Relaxed surfaces of TaSe3 (P21/m)

Miller indices refer to the conventional cell with roughly a = 10.1 Å, b = 3.5 Å, c = 10.8 Å, beta = 108.2°. A slab's termination, or an adsorbate's site, needn't be the most stable one. Unless it was free, the lattice is the bulk crystal's, which may come from another functional.

A (10-1) slab (12 Se and 4 Ta atoms), relaxed in RPBE:
16
Lattice="3.5101 0 0 0 12.2046 0 0 0 21.8603" pbc="T T F"
Se 0.878 1.445 7.391
Se 0.878 4.038 7.839
Se 0.878 6.593 8.576
Ta 2.633 2.449 9.083
Se 2.633 11.936 9.507
Se 0.878 9.275 9.615
Ta 2.633 7.429 10.392
Se 2.633 4.645 10.802
Se 0.878 1.966 11.058
Ta 0.878 11.386 11.469
Se 2.633 9.541 12.246
Se 0.878 6.88 12.354
Ta 0.878 4.162 12.778
Se 2.633 0.018 13.285
Se 2.633 2.573 14.021
Se 2.633 5.166 14.47

A (10-1) slab with N added as an adsorbate (1 N, 24 Se and 8 Ta atoms), relaxed in RPBE with the first 16 atoms held:
33
Lattice="7.0201 0 0 0 12.2046 0 0 0 21.8603" pbc="T T F"
Se 0.878 1.445 6.141
Se 4.388 1.445 6.141
Se 0.878 4.038 6.589
Se 4.388 4.038 6.589
Se 0.878 6.593 7.326
Se 4.388 6.593 7.326
Ta 2.633 2.449 7.833
Ta 6.143 2.449 7.833
Se 2.633 11.936 8.257
Se 6.143 11.936 8.257
Se 0.878 9.275 8.365
Se 4.388 9.275 8.365
Ta 2.633 7.429 9.142
Ta 6.143 7.429 9.142
Se 2.633 4.645 9.552
Se 6.143 4.645 9.552
Se 0.872 1.946 9.8
Se 4.393 1.946 9.8
Ta 0.903 11.387 10.214
Ta 4.362 11.387 10.214
Se 2.633 9.528 10.986
Se 6.143 9.545 10.999
Se 0.877 6.897 11.108
Se 4.388 6.897 11.108
Ta 0.768 4.216 11.609
Ta 4.497 4.216 11.609
Se 2.633 0.046 12.024
N 6.143 3.065 12.13
Se 6.143 11.933 12.224
Se 2.633 2.648 12.791
Se 6.143 5.514 13.228
Se 2.633 5.17 13.269
Se 6.143 1.8 13.479

A (10-1) slab (24 Se and 8 Ta atoms), relaxed in RPBE with the first 16 atoms held:
32
Lattice="7.0201 0 0 0 12.2046 0 0 0 21.8603" pbc="T T F"
Se 0.878 1.445 6.141
Se 4.388 1.445 6.141
Se 0.878 4.038 6.589
Se 4.388 4.038 6.589
Se 0.878 6.593 7.326
Se 4.388 6.593 7.326
Ta 2.633 2.449 7.833
Ta 6.143 2.449 7.833
Se 2.633 11.936 8.257
Se 6.143 11.936 8.257
Se 0.878 9.275 8.365
Se 4.388 9.275 8.365
Ta 2.633 7.429 9.142
Ta 6.143 7.429 9.142
Se 2.633 4.645 9.552
Se 6.143 4.645 9.552
Se 0.877 1.964 9.806
Se 4.388 1.964 9.806
Ta 0.879 11.384 10.22
Ta 4.387 11.384 10.22
Se 2.633 9.534 10.993
Se 6.143 9.538 10.998
Se 0.878 6.88 11.104
Se 4.387 6.88 11.104
Ta 0.875 4.16 11.527
Ta 4.39 4.16 11.527
Se 2.633 0.018 12.034
Se 6.143 0.021 12.033
Se 2.633 2.574 12.772
Se 6.143 2.567 12.768
Se 2.633 5.161 13.222
Se 6.143 5.168 13.219

A (10-1) slab (12 Se and 4 Ta atoms), relaxed in r2SCAN+rVV10:
16
Lattice="3.5101 0 0 0 12.2046 0 0 0 21.8033" pbc="T T F"
Se 0.878 1.473 7.442
Se 0.878 4.035 7.885
Se 0.878 6.574 8.61
Ta 2.633 2.455 9.098
Se 2.633 11.943 9.501
Se 0.878 9.258 9.609
Ta 2.633 7.435 10.379
Se 2.633 4.641 10.772
Se 0.878 1.969 11.031
Ta 0.878 11.38 11.424
Se 2.633 9.557 12.194
Se 0.878 6.872 12.302
Ta 0.878 4.155 12.705
Se 2.633 0.037 13.194
Se 2.633 2.575 13.919
Se 2.633 5.137 14.361

A (10-1) slab with H added as an adsorbate (1 H, 24 Se and 8 Ta atoms), relaxed in r2SCAN+rVV10 with the first 16 atoms held:
33
Lattice="7.0201 0 0 0 12.2046 0 0 0 21.8033" pbc="T T F"
Se 0.878 1.473 6.192
Se 4.388 1.473 6.192
Se 0.878 4.035 6.635
Se 4.388 4.035 6.635
Se 0.878 6.574 7.36
Se 4.388 6.574 7.36
Ta 2.633 2.455 7.848
Ta 6.143 2.455 7.848
Se 2.633 11.943 8.251
Se 6.143 11.943 8.251
Se 0.878 9.258 8.359
Se 4.388 9.258 8.359
Ta 2.633 7.435 9.129
Ta 6.143 7.435 9.129
Se 2.633 4.641 9.522
Se 6.143 4.641 9.522
Se 0.875 1.986 9.781
Se 4.39 1.986 9.781
Ta 0.835 11.433 10.168
Ta 4.43 11.433 10.168
Se 2.633 9.567 10.831
Se 0.875 6.886 11.043
Se 4.39 6.886 11.043
Se 6.143 9.574 10.962
Ta 0.871 4.177 11.448
Ta 4.394 4.177 11.448
Se 2.633 0.055 11.933
Se 6.143 0.075 11.965
H 2.633 9.308 12.291
Se 2.633 2.634 12.707
Se 6.143 2.612 12.687
Se 2.633 5.117 13.145
Se 6.143 5.152 13.129

A (10-1) slab with H added as an adsorbate (1 H, 24 Se and 8 Ta atoms), relaxed in r2SCAN+rVV10 with the first 16 atoms held:
33
Lattice="7.0201 0 0 0 12.2046 0 0 0 21.8033" pbc="T T F"
Se 0.878 1.473 6.192
Se 4.388 1.473 6.192
Se 0.878 4.035 6.635
Se 4.388 4.035 6.635
Se 0.878 6.574 7.36
Se 4.388 6.574 7.36
Ta 2.633 2.455 7.848
Ta 6.143 2.455 7.848
Se 2.633 11.943 8.251
Se 6.143 11.943 8.251
Se 0.878 9.258 8.359
Se 4.388 9.258 8.359
Ta 2.633 7.435 9.129
Ta 6.143 7.435 9.129
Se 2.633 4.641 9.522
Se 6.143 4.641 9.522
Se 0.884 1.981 9.798
Se 4.381 1.981 9.798
Ta 0.845 11.369 10.152
Ta 4.421 11.368 10.152
Se 6.143 9.547 10.931
Se 2.633 9.561 10.918
Se 0.87 6.898 11.045
Se 4.394 6.898 11.045
Ta 0.856 4.212 11.44
Ta 4.408 4.212 11.44
Se 2.634 0.181 11.904
Se 6.143 0.026 11.953
Se 6.142 2.617 12.682
Se 2.632 2.849 12.889
H 2.634 11.361 12.962
Se 2.633 5.211 13.143
Se 6.143 5.137 13.166

A (10-1) slab with N added as an adsorbate (1 N, 24 Se and 8 Ta atoms), relaxed in r2SCAN+rVV10 with the first 16 atoms held:
33
Lattice="7.0201 0 0 0 12.2046 0 0 0 21.8033" pbc="T T F"
Se 0.878 1.473 6.192
Se 4.388 1.473 6.192
Se 0.878 4.035 6.635
Se 4.388 4.035 6.635
Se 0.878 6.574 7.36
Se 4.388 6.574 7.36
Ta 2.633 2.455 7.848
Ta 6.143 2.455 7.848
Se 2.633 11.943 8.251
Se 6.143 11.943 8.251
Se 0.878 9.258 8.359
Se 4.388 9.258 8.359
Ta 2.633 7.435 9.129
Ta 6.143 7.435 9.129
Se 2.633 4.641 9.522
Se 6.143 4.641 9.522
Se 0.865 1.95 9.784
Se 4.4 1.95 9.784
Ta 0.907 11.376 10.166
Ta 4.359 11.376 10.166
Se 2.633 9.54 10.935
Se 6.143 9.55 10.941
Se 0.878 6.888 11.054
Se 4.388 6.888 11.054
Ta 0.777 4.21 11.519
Ta 4.488 4.21 11.519
Se 2.633 0.058 11.938
N 6.143 3.094 12.068
Se 6.143 11.943 12.103
Se 2.633 2.655 12.686
Se 6.143 5.45 13.121
Se 2.633 5.141 13.155
Se 6.143 1.78 13.325

A (10-1) slab with N added as an adsorbate (1 N, 24 Se and 8 Ta atoms), relaxed in r2SCAN+rVV10 with the first 16 atoms held:
33
Lattice="7.0201 0 0 0 12.2046 0 0 0 21.8033" pbc="T T F"
Se 0.878 1.473 6.192
Se 4.388 1.473 6.192
Se 0.878 4.035 6.635
Se 4.388 4.035 6.635
Se 0.878 6.574 7.36
Se 4.388 6.574 7.36
Ta 2.633 2.455 7.848
Ta 6.143 2.455 7.848
Se 2.633 11.943 8.251
Se 6.143 11.943 8.251
Se 0.878 9.258 8.359
Se 4.388 9.258 8.359
Ta 2.633 7.435 9.129
Ta 6.143 7.435 9.129
Se 2.633 4.641 9.522
Se 6.143 4.641 9.522
Se 0.885 2 9.797
Se 4.372 1.986 9.796
Ta 0.833 11.421 10.146
Ta 4.426 11.421 10.15
Se 6.144 9.581 10.94
Se 0.876 6.931 11.007
Se 4.357 6.947 11.034
Se 2.633 9.772 11.201
Ta 4.404 4.24 11.442
Ta 0.972 4.234 11.554
Se 6.141 0.093 11.948
Se 2.611 12.034 12.028
Se 2.754 2.582 12.64
Se 6.155 2.677 12.684
Se 6.133 5.208 13.135
Se 2.743 5.407 13.142
N 1.689 3.873 13.544

A (10-1) slab (24 Se and 8 Ta atoms), relaxed in r2SCAN+rVV10 with the first 16 atoms held:
32
Lattice="7.0201 0 0 0 12.2046 0 0 0 21.8033" pbc="T T F"
Se 0.878 1.473 6.192
Se 4.388 1.473 6.192
Se 0.878 4.035 6.635
Se 4.388 4.035 6.635
Se 0.878 6.574 7.36
Se 4.388 6.574 7.36
Ta 2.633 2.455 7.848
Ta 6.143 2.455 7.848
Se 2.633 11.943 8.251
Se 6.143 11.943 8.251
Se 0.878 9.258 8.359
Se 4.388 9.258 8.359
Ta 2.633 7.435 9.129
Ta 6.143 7.435 9.129
Se 2.633 4.641 9.522
Se 6.143 4.641 9.522
Se 0.877 1.969 9.781
Se 4.388 1.969 9.781
Ta 0.878 11.378 10.174
Ta 4.387 11.378 10.174
Se 2.633 9.553 10.944
Se 6.143 9.554 10.946
Se 0.878 6.872 11.053
Se 4.387 6.872 11.053
Ta 0.877 4.156 11.454
Ta 4.388 4.156 11.454
Se 2.633 0.036 11.942
Se 6.143 0.037 11.942
Se 2.633 2.577 12.67
Se 6.143 2.577 12.669
Se 2.633 5.133 13.116
Se 6.143 5.134 13.114

A (10-1) slab (24 Se and 8 Ta atoms), relaxed in HSE06+D4 with the first 16 atoms held:
32
Lattice="7.0201 0 0 0 12.2046 0 0 0 21.8033" pbc="T T F"
Se 0.878 1.473 6.192
Se 4.388 1.473 6.192
Se 0.878 4.035 6.635
Se 4.388 4.035 6.635
Se 0.878 6.574 7.36
Se 4.388 6.574 7.36
Ta 2.633 2.455 7.848
Ta 6.143 2.455 7.848
Se 2.633 11.943 8.251
Se 6.143 11.943 8.251
Se 0.878 9.258 8.359
Se 4.388 9.258 8.359
Ta 2.633 7.435 9.129
Ta 6.143 7.435 9.129
Se 2.633 4.641 9.522
Se 6.143 4.641 9.522
Se 0.878 1.966 9.765
Se 4.388 1.966 9.765
Ta 0.878 11.375 10.156
Ta 4.388 11.375 10.156
Se 2.633 9.552 10.913
Se 6.143 9.552 10.913
Se 0.878 6.859 11.04
Se 4.388 6.859 11.04
Ta 0.878 4.139 11.426
Ta 4.388 4.139 11.426
Se 2.633 0.046 11.904
Se 6.143 0.046 11.904
Se 2.633 2.557 12.618
Se 6.143 2.557 12.618
Se 2.633 5.105 13.072
Se 6.143 5.105 13.072

A (10-1) slab with H added as an adsorbate (1 H, 24 Se and 8 Ta atoms), relaxed in HSE06+D4 with the first 16 atoms held:
33
Lattice="7.0201 0 0 0 12.2046 0 0 0 21.8033" pbc="T T F"
Se 0.878 1.473 6.192
Se 4.388 1.473 6.192
Se 0.878 4.035 6.635
Se 4.388 4.035 6.635
Se 0.878 6.574 7.36
Se 4.388 6.574 7.36
Ta 2.633 2.455 7.848
Ta 6.143 2.455 7.848
Se 2.633 11.943 8.251
Se 6.143 11.943 8.251
Se 0.878 9.258 8.359
Se 4.388 9.258 8.359
Ta 2.633 7.435 9.129
Ta 6.143 7.435 9.129
Se 2.633 4.641 9.522
Se 6.143 4.641 9.522
Se 0.875 1.985 9.765
Se 4.39 1.985 9.765
Ta 0.836 11.428 10.149
Ta 4.429 11.428 10.149
Se 2.633 9.568 10.803
Se 6.143 9.57 10.93
Se 0.875 6.877 11.028
Se 4.39 6.877 11.028
Ta 0.871 4.166 11.415
Ta 4.394 4.166 11.415
Se 2.633 0.06 11.894
Se 6.143 0.081 11.925
H 2.633 9.317 12.26
Se 6.143 2.604 12.643
Se 2.633 2.631 12.664
Se 2.633 5.086 13.111
Se 6.143 5.117 13.095

A (10-1) slab with H added as an adsorbate (1 H, 24 Se and 8 Ta atoms), relaxed in HSE06+D4 with the first 16 atoms held:
33
Lattice="7.0201 0 0 0 12.2046 0 0 0 21.8033" pbc="T T F"
Se 0.878 1.473 6.192
Se 4.388 1.473 6.192
Se 0.878 4.035 6.635
Se 4.388 4.035 6.635
Se 0.878 6.574 7.36
Se 4.388 6.574 7.36
Ta 2.633 2.455 7.848
Ta 6.143 2.455 7.848
Se 2.633 11.943 8.251
Se 6.143 11.943 8.251
Se 0.878 9.258 8.359
Se 4.388 9.258 8.359
Ta 2.633 7.435 9.129
Ta 6.143 7.435 9.129
Se 2.633 4.641 9.522
Se 6.143 4.641 9.522
Se 0.883 1.978 9.783
Se 4.382 1.978 9.783
Ta 0.841 11.361 10.134
Ta 4.425 11.36 10.133
Se 6.143 9.535 10.907
Se 2.633 9.555 10.891
Se 0.87 6.89 11.035
Se 4.395 6.89 11.035
Ta 0.861 4.205 11.407
Ta 4.404 4.205 11.407
Se 6.143 0.028 11.912
Se 2.634 0.17 11.854
Se 6.142 2.627 12.641
Se 2.632 2.844 12.843
H 2.634 11.353 12.913
Se 6.143 5.097 13.139
Se 2.633 5.183 13.109

A (10-1) slab with N added as an adsorbate (1 N, 24 Se and 8 Ta atoms), relaxed in HSE06+D4 with the first 16 atoms held:
33
Lattice="7.0201 0 0 0 12.2046 0 0 0 21.8033" pbc="T T F"
Se 0.878 1.473 6.192
Se 4.388 1.473 6.192
Se 0.878 4.035 6.635
Se 4.388 4.035 6.635
Se 0.878 6.574 7.36
Se 4.388 6.574 7.36
Ta 2.633 2.455 7.848
Ta 6.143 2.455 7.848
Se 2.633 11.943 8.251
Se 6.143 11.943 8.251
Se 0.878 9.258 8.359
Se 4.388 9.258 8.359
Ta 2.633 7.435 9.129
Ta 6.143 7.435 9.129
Se 2.633 4.641 9.522
Se 6.143 4.641 9.522
Se 0.866 1.947 9.77
Se 4.399 1.947 9.77
Ta 0.907 11.365 10.15
Ta 4.359 11.365 10.15
Se 2.633 9.527 10.907
Se 6.143 9.531 10.911
Se 0.879 6.871 11.042
Se 4.386 6.871 11.042
Ta 0.768 4.199 11.498
Ta 4.497 4.199 11.498
Se 2.633 0.061 11.893
N 6.143 3.091 12.053
Se 6.143 11.938 12.054
Se 2.633 2.653 12.646
Se 6.143 5.495 13.047
Se 2.633 5.104 13.128
Se 6.143 1.757 13.266

A (10-1) slab with H added as an adsorbate (1 H, 24 Se and 8 Ta atoms), relaxed in RPBE with the first 16 atoms held:
33
Lattice="7.0201 0 0 0 12.2046 0 0 0 21.8603" pbc="T T F"
Se 0.878 1.445 6.141
Se 4.388 1.445 6.141
Se 0.878 4.038 6.589
Se 4.388 4.038 6.589
Se 0.878 6.593 7.326
Se 4.388 6.593 7.326
Ta 2.633 2.449 7.833
Ta 6.143 2.449 7.833
Se 2.633 11.936 8.257
Se 6.143 11.936 8.257
Se 0.878 9.275 8.365
Se 4.388 9.275 8.365
Ta 2.633 7.429 9.142
Ta 6.143 7.429 9.142
Se 2.633 4.645 9.552
Se 6.143 4.645 9.552
Se 0.87 1.973 9.799
Se 4.395 1.973 9.799
Ta 0.858 11.406 10.204
Ta 4.407 11.406 10.204
Se 6.143 9.55 10.986
Se 0.875 6.891 11.086
Se 4.39 6.891 11.086
Se 2.633 9.633 11.088
Ta 0.869 4.165 11.519
Ta 4.396 4.165 11.519
Se 2.633 0.022 12.048
Se 6.143 0.024 12.039
Se 2.633 2.487 12.673
Se 6.143 2.579 12.789
Se 6.143 5.138 13.255
Se 2.633 5.388 13.271
H 2.633 4.426 14.419

A (10-1) slab with H added as an adsorbate (1 H, 24 Se and 8 Ta atoms), relaxed in RPBE with the first 16 atoms held:
33
Lattice="7.0201 0 0 0 12.2046 0 0 0 21.8603" pbc="T T F"
Se 0.878 1.445 6.141
Se 4.388 1.445 6.141
Se 0.878 4.038 6.589
Se 4.388 4.038 6.589
Se 0.878 6.593 7.326
Se 4.388 6.593 7.326
Ta 2.633 2.449 7.833
Ta 6.143 2.449 7.833
Se 2.633 11.936 8.257
Se 6.143 11.936 8.257
Se 0.878 9.275 8.365
Se 4.388 9.275 8.365
Ta 2.633 7.429 9.142
Ta 6.143 7.429 9.142
Se 2.633 4.645 9.552
Se 6.143 4.645 9.552
Se 0.875 1.985 9.806
Se 4.39 1.985 9.806
Ta 0.837 11.439 10.213
Ta 4.429 11.439 10.213
Se 2.633 9.557 10.876
Se 6.143 9.559 11.012
Se 0.873 6.889 11.093
Se 4.392 6.889 11.093
Ta 0.871 4.181 11.523
Ta 4.394 4.181 11.523
Se 2.633 0.041 12.027
Se 6.143 0.052 12.059
H 2.633 9.289 12.353
Se 2.633 2.625 12.805
Se 6.143 2.601 12.786
Se 6.143 5.181 13.232
Se 2.633 5.142 13.251

A (10-1) slab with OH added as an adsorbate (1 H, 1 O, 24 Se and 8 Ta atoms), relaxed in RPBE with the first 16 atoms held:
34
Lattice="7.0201 0 0 0 12.2046 0 0 0 21.8603" pbc="T T F"
Se 0.878 1.445 6.141
Se 4.388 1.445 6.141
Se 0.878 4.038 6.589
Se 4.388 4.038 6.589
Se 0.878 6.593 7.326
Se 4.388 6.593 7.326
Ta 2.633 2.449 7.833
Ta 6.143 2.449 7.833
Se 2.633 11.936 8.257
Se 6.143 11.936 8.257
Se 0.878 9.275 8.365
Se 4.388 9.275 8.365
Ta 2.633 7.429 9.142
Ta 6.143 7.429 9.142
Se 2.633 4.645 9.552
Se 6.143 4.645 9.552
Se 0.88 1.989 9.806
Se 4.387 1.99 9.807
Ta 0.915 11.433 10.197
Ta 4.355 11.434 10.196
Se 2.634 9.572 10.983
Se 0.854 6.93 11.068
Se 4.396 6.917 11.064
Se 6.148 9.773 11.269
Ta 0.868 4.226 11.536
Ta 4.403 4.226 11.549
Se 2.636 0.069 12.038
Se 6.143 12.126 12.072
Se 6.15 2.618 12.673
Se 2.634 2.652 12.788
Se 2.619 5.209 13.244
H 5.506 7.462 13.175
Se 6.127 5.187 13.444
O 6.152 7.039 13.78

A (10-1) slab with OH added as an adsorbate (1 H, 1 O, 24 Se and 8 Ta atoms), relaxed in RPBE with the first 16 atoms held:
34
Lattice="7.0201 0 0 0 12.2046 0 0 0 21.8603" pbc="T T F"
Se 0.878 1.445 6.141
Se 4.388 1.445 6.141
Se 0.878 4.038 6.589
Se 4.388 4.038 6.589
Se 0.878 6.593 7.326
Se 4.388 6.593 7.326
Ta 2.633 2.449 7.833
Ta 6.143 2.449 7.833
Se 2.633 11.936 8.257
Se 6.143 11.936 8.257
Se 0.878 9.275 8.365
Se 4.388 9.275 8.365
Ta 2.633 7.429 9.142
Ta 6.143 7.429 9.142
Se 2.633 4.645 9.552
Se 6.143 4.645 9.552
Se 0.875 1.99 9.808
Se 4.39 1.99 9.808
Ta 0.835 11.439 10.211
Ta 4.431 11.439 10.211
Se 2.633 9.581 10.879
Se 6.143 9.559 11.022
Se 0.867 6.888 11.08
Se 4.398 6.888 11.08
Ta 0.866 4.19 11.519
Ta 4.399 4.19 11.519
Se 2.633 0.078 12.007
Se 6.143 0.053 12.064
O 2.633 9.149 12.705
Se 6.143 2.605 12.782
Se 2.633 2.671 12.828
H 2.633 10.03 13.136
Se 2.633 5.163 13.248
Se 6.143 5.195 13.226

A (10-1) slab with H added as an adsorbate (1 H, 24 Se and 8 Ta atoms), relaxed in r2SCAN with the first 16 atoms held:
33
Lattice="7.0201 0 0 0 12.2046 0 0 0 21.8006" pbc="T T F"
Se 0.878 1.476 6.175
Se 4.388 1.476 6.175
Se 0.878 4.037 6.623
Se 4.388 4.037 6.623
Se 0.878 6.576 7.353
Se 4.388 6.576 7.353
Ta 2.633 2.455 7.837
Ta 6.143 2.455 7.837
Se 2.633 11.943 8.247
Se 6.143 11.943 8.247
Se 0.878 9.256 8.356
Se 4.388 9.256 8.356
Ta 2.633 7.434 9.128
Ta 6.143 7.434 9.128
Se 2.633 4.64 9.525
Se 6.143 4.64 9.525
Se 0.875 1.987 9.775
Se 4.39 1.987 9.775
Ta 0.836 11.435 10.167
Ta 4.429 11.435 10.167
Se 2.633 9.569 10.833
Se 0.875 6.886 11.045
Se 4.391 6.886 11.045
Se 6.143 9.577 10.964
Ta 0.871 4.178 11.456
Ta 4.395 4.178 11.456
Se 2.633 0.053 11.938
Se 6.143 0.072 11.969
H 2.633 9.311 12.292
Se 2.633 2.633 12.716
Se 6.143 2.611 12.696
Se 6.143 5.149 13.143
Se 2.633 5.114 13.159

A (10-1) slab with N added as an adsorbate (1 N, 24 Se and 8 Ta atoms), relaxed in r2SCAN with the first 16 atoms held:
33
Lattice="7.0201 0 0 0 12.2046 0 0 0 21.8006" pbc="T T F"
Se 0.878 1.476 6.175
Se 4.388 1.476 6.175
Se 0.878 4.037 6.623
Se 4.388 4.037 6.623
Se 0.878 6.576 7.353
Se 4.388 6.576 7.353
Ta 2.633 2.455 7.837
Ta 6.143 2.455 7.837
Se 2.633 11.943 8.247
Se 6.143 11.943 8.247
Se 0.878 9.256 8.356
Se 4.388 9.256 8.356
Ta 2.633 7.434 9.128
Ta 6.143 7.434 9.128
Se 2.633 4.64 9.525
Se 6.143 4.64 9.525
Se 0.866 1.95 9.777
Se 4.399 1.95 9.777
Ta 0.907 11.378 10.166
Ta 4.358 11.378 10.166
Se 2.633 9.541 10.934
Se 6.143 9.555 10.942
Se 0.877 6.889 11.056
Se 4.388 6.889 11.056
Ta 0.773 4.213 11.532
Ta 4.492 4.213 11.532
Se 2.633 0.057 11.941
N 6.143 3.09 12.071
Se 6.143 11.945 12.114
Se 2.633 2.659 12.699
Se 6.143 5.459 13.139
Se 2.633 5.14 13.173
Se 6.143 1.784 13.337

A (10-1) slab with N added as an adsorbate (1 N, 24 Se and 8 Ta atoms), relaxed in r2SCAN with the first 16 atoms held:
33
Lattice="7.0201 0 0 0 12.2046 0 0 0 21.8006" pbc="T T F"
Se 0.878 1.476 6.175
Se 4.388 1.476 6.175
Se 0.878 4.037 6.623
Se 4.388 4.037 6.623
Se 0.878 6.576 7.353
Se 4.388 6.576 7.353
Ta 2.633 2.455 7.837
Ta 6.143 2.455 7.837
Se 2.633 11.943 8.247
Se 6.143 11.943 8.247
Se 0.878 9.256 8.356
Se 4.388 9.256 8.356
Ta 2.633 7.434 9.128
Ta 6.143 7.434 9.128
Se 2.633 4.64 9.525
Se 6.143 4.64 9.525
Se 0.862 1.987 9.791
Se 4.395 2 9.793
Ta 0.916 11.422 10.148
Ta 4.341 11.421 10.144
Se 2.633 9.583 10.942
Se 0.847 6.949 11.035
Se 4.388 6.933 11.006
Se 6.144 9.78 11.219
Ta 0.894 4.242 11.45
Ta 4.485 4.236 11.565
Se 2.629 0.092 11.951
Se 6.117 12.031 12.032
Se 6.267 2.584 12.655
Se 2.645 2.68 12.696
Se 2.623 5.207 13.15
Se 6.253 5.411 13.155
N 5.205 3.876 13.556

A (10-1) slab (24 Se and 8 Ta atoms), relaxed in r2SCAN with the first 16 atoms held:
32
Lattice="7.0201 0 0 0 12.2046 0 0 0 21.8006" pbc="T T F"
Se 0.878 1.476 6.175
Se 4.388 1.476 6.175
Se 0.878 4.037 6.623
Se 4.388 4.037 6.623
Se 0.878 6.576 7.353
Se 4.388 6.576 7.353
Ta 2.633 2.455 7.837
Ta 6.143 2.455 7.837
Se 2.633 11.943 8.247
Se 6.143 11.943 8.247
Se 0.878 9.256 8.356
Se 4.388 9.256 8.356
Ta 2.633 7.434 9.128
Ta 6.143 7.434 9.128
Se 2.633 4.64 9.525
Se 6.143 4.64 9.525
Se 0.877 1.97 9.776
Se 4.388 1.97 9.776
Ta 0.878 11.379 10.173
Ta 4.387 11.379 10.173
Se 2.633 9.555 10.945
Se 6.143 9.556 10.947
Se 0.878 6.873 11.054
Se 4.387 6.873 11.054
Ta 0.877 4.156 11.463
Ta 4.388 4.156 11.463
Se 2.633 0.035 11.947
Se 6.143 0.035 11.947
Se 2.633 2.576 12.679
Se 6.143 2.575 12.679
Se 2.633 5.131 13.13
Se 6.143 5.132 13.128

A (10-1) slab with Cl added as an adsorbate (1 Cl, 24 Se and 8 Ta atoms), relaxed in r2SCAN with the first 16 atoms held:
33
Lattice="7.0201 0 0 0 12.2046 0 0 0 21.8006" pbc="T T F"
Se 0.878 1.476 6.175
Se 4.388 1.476 6.175
Se 0.878 4.037 6.623
Se 4.388 4.037 6.623
Se 0.878 6.576 7.353
Se 4.388 6.576 7.353
Ta 2.633 2.455 7.837
Ta 6.143 2.455 7.837
Se 2.633 11.943 8.247
Se 6.143 11.943 8.247
Se 0.878 9.256 8.356
Se 4.388 9.256 8.356
Ta 2.633 7.434 9.128
Ta 6.143 7.434 9.128
Se 2.633 4.64 9.525
Se 6.143 4.64 9.525
Se 0.878 1.995 9.782
Se 4.387 1.995 9.782
Ta 0.835 11.434 10.153
Ta 4.43 11.434 10.153
Se 6.143 9.589 10.934
Se 0.901 6.934 11.018
Se 4.364 6.934 11.018
Se 2.633 9.826 11.243
Ta 0.884 4.24 11.471
Ta 4.381 4.24 11.471
Se 6.143 0.097 11.95
Se 2.633 12.113 12.002
Se 2.633 2.668 12.602
Se 6.143 2.686 12.708
Se 6.143 5.202 13.153
Se 2.633 5.115 13.352
Cl 2.633 7.392 13.863

A (10-1) slab with Cl added as an adsorbate (1 Cl, 24 Se and 8 Ta atoms), relaxed in r2SCAN with the first 16 atoms held:
33
Lattice="7.0201 0 0 0 12.2046 0 0 0 21.8006" pbc="T T F"
Se 0.878 1.476 6.175
Se 4.388 1.476 6.175
Se 0.878 4.037 6.623
Se 4.388 4.037 6.623
Se 0.878 6.576 7.353
Se 4.388 6.576 7.353
Ta 2.633 2.455 7.837
Ta 6.143 2.455 7.837
Se 2.633 11.943 8.247
Se 6.143 11.943 8.247
Se 0.878 9.256 8.356
Se 4.388 9.256 8.356
Ta 2.633 7.434 9.128
Ta 6.143 7.434 9.128
Se 2.633 4.64 9.525
Se 6.143 4.64 9.525
Se 0.884 1.976 9.769
Se 4.381 1.976 9.769
Ta 0.901 11.406 10.163
Ta 4.365 11.406 10.163
Se 2.633 9.561 10.925
Se 6.143 9.672 11.044
Se 0.868 6.889 11.05
Se 4.397 6.889 11.05
Ta 0.872 4.16 11.455
Ta 4.393 4.16 11.455
Se 2.633 0.045 11.946
Se 6.143 0.05 11.963
Se 6.143 2.517 12.591
Se 2.633 2.615 12.721
Se 6.143 5.382 13.088
Se 2.633 5.107 13.161
Cl 6.143 4.553 15.208
